Relaxed structures: Fm-3m KCl(100) on F-43m CdTe(100)

2 cells of KCl(100) on 2 of CdTe(100), with [010] along [001]; the film is strained by +4.6% and +4.6% in the plane and −1.2% along its normal. The learned potential PET-MAD placed the film on the substrate, for up to three pairs of terminations. DFT then relaxed up to 6 Å on each side of the interface, with the rest of the substrate held and the rest of the film rigid, and the same atoms of each slab alone.

The interface (14 Cd, 12 Cl, 12 K and 14 Te atoms), relaxed in r2SCAN+rVV10:
52
Lattice="4.6152 4.6152 0 -4.6152 4.6152 0 0 0 51.84" pbc="T T F"
Te -0.323 2.311 6.734
Cd 2.305 2.304 6.698
Te 0.319 6.923 6.73
Cd 0 0.001 8.41
Cd 0 4.618 8.414
Te -2.309 4.63 10.06
Te 2.308 4.602 10.06
Cd -2.308 2.308 11.685
Cd 2.308 2.308 11.685
Te 0 2.308 13.317
Te 0 6.923 13.317
Cd 0 0 14.949
Cd 0 4.615 14.949
Te -2.308 4.615 16.581
Te 2.308 4.615 16.581
Cd -2.308 2.308 18.212
Cd 2.308 2.308 18.212
Te 0 2.308 19.844
Te 0 6.923 19.844
Cd 0 0 21.476
Cd 0 4.615 21.476
Te -2.299 4.61 23.104
Te 2.294 4.613 23.085
Cd 2.244 2.322 24.727
Cd 2.249 6.898 24.734
Te -0.036 1.999 26.395
Te -0.039 7.236 26.383
Cd -0.221 4.622 26.901
Cl -0.946 4.625 29.572
K 1.339 2.258 29.675
K 1.337 6.999 29.673
Cl 3.506 4.634 29.822
Cl 1.314 2.321 32.767
K -0.96 4.625 32.776
K 3.611 4.665 32.818
Cl 1.321 6.978 32.772
K 1.332 2.349 35.876
Cl -0.976 4.657 35.876
Cl 3.64 4.657 35.876
K 1.332 6.965 35.876
Cl 1.332 2.349 38.96
K -0.976 4.657 38.96
K 3.64 4.657 38.96
Cl 1.332 6.965 38.96
K 1.343 2.358 42.055
Cl -0.983 4.654 42.051
Cl 3.632 4.654 42.051
K 1.344 6.973 42.055
Cl 1.33 2.346 45.142
K -0.976 4.657 45.117
K 3.639 4.656 45.117
Cl 1.33 6.961 45.142

The strained slab of Fm-3m KCl(100) alone (12 Cl and 12 K atoms), relaxed in r2SCAN+rVV10:
24
Lattice="4.6152 4.6152 0 -4.6152 4.6152 0 0 0 28.8" pbc="T T F"
K 1.328 2.345 6.704
Cl -0.986 4.65 6.673
Cl 3.624 4.654 6.677
K 1.302 6.95 6.705
Cl 1.332 2.352 9.761
K -0.982 4.653 9.758
K 3.637 4.655 9.76
Cl 1.322 6.961 9.767
K 1.332 2.349 12.861
Cl -0.976 4.657 12.861
Cl 3.64 4.657 12.861
K 1.332 6.965 12.861
Cl 1.332 2.349 15.945
K -0.976 4.657 15.945
K 3.64 4.657 15.945
Cl 1.332 6.965 15.945
K 1.343 2.358 19.04
Cl -0.983 4.654 19.036
Cl 3.632 4.654 19.036
K 1.344 6.973 19.04
Cl 1.33 2.346 22.127
K -0.976 4.657 22.102
K 3.639 4.656 22.102
Cl 1.33 6.961 22.127

The interface (14 Cd, 12 Cl, 12 K and 14 Te atoms), relaxed in r2SCAN+rVV10:
52
Lattice="4.6152 4.6152 0 -4.6152 4.6152 0 0 0 56" pbc="T T F"
Te -0.024 2.299 7.118
Cd 0.002 0.595 9.188
Cd 0.013 4.02 9.178
Te -2.304 4.622 10.702
Te 2.309 4.622 10.714
Cd -2.283 6.926 12.358
Cd 2.286 6.935 12.359
Te 0 2.308 13.98
Te 0 6.923 13.98
Cd 0 0 15.612
Cd 0 4.615 15.612
Te -2.308 4.615 17.243
Te 2.308 4.615 17.243
Cd -2.308 2.308 18.875
Cd 2.308 2.308 18.875
Te 0 2.308 20.507
Te 0 6.923 20.507
Cd 0 0 22.139
Cd 0 4.615 22.139
Te -2.308 4.615 23.77
Te 2.308 4.615 23.77
Cd 2.308 2.327 25.395
Cd 2.308 6.904 25.396
Te 0.001 2.305 27.035
Te 0.001 6.924 27.034
Cd -4.034 4.614 28.579
Cd -0.575 4.614 28.573
Te -2.301 4.616 30.619
Cl 0.041 4.613 33.441
Cl 4.556 4.614 33.44
K 2.298 2.32 33.468
K 2.301 6.907 33.469
K 0.002 4.604 36.531
K 4.602 4.604 36.531
Cl -2.318 6.909 36.523
Cl 2.297 6.926 36.522
K 2.291 2.308 39.62
Cl -0.016 4.615 39.62
Cl 4.599 4.615 39.62
K 2.291 6.923 39.62
Cl 2.291 2.308 42.704
K -0.016 4.615 42.704
K 4.599 4.615 42.704
Cl 2.291 6.923 42.704
K -2.313 2.316 45.799
K 2.303 2.316 45.799
Cl -0.024 4.613 45.794
Cl 4.591 4.613 45.794
Cl 2.289 2.304 48.886
K -0.017 4.615 48.86
K 4.599 4.615 48.86
Cl 2.289 6.92 48.886
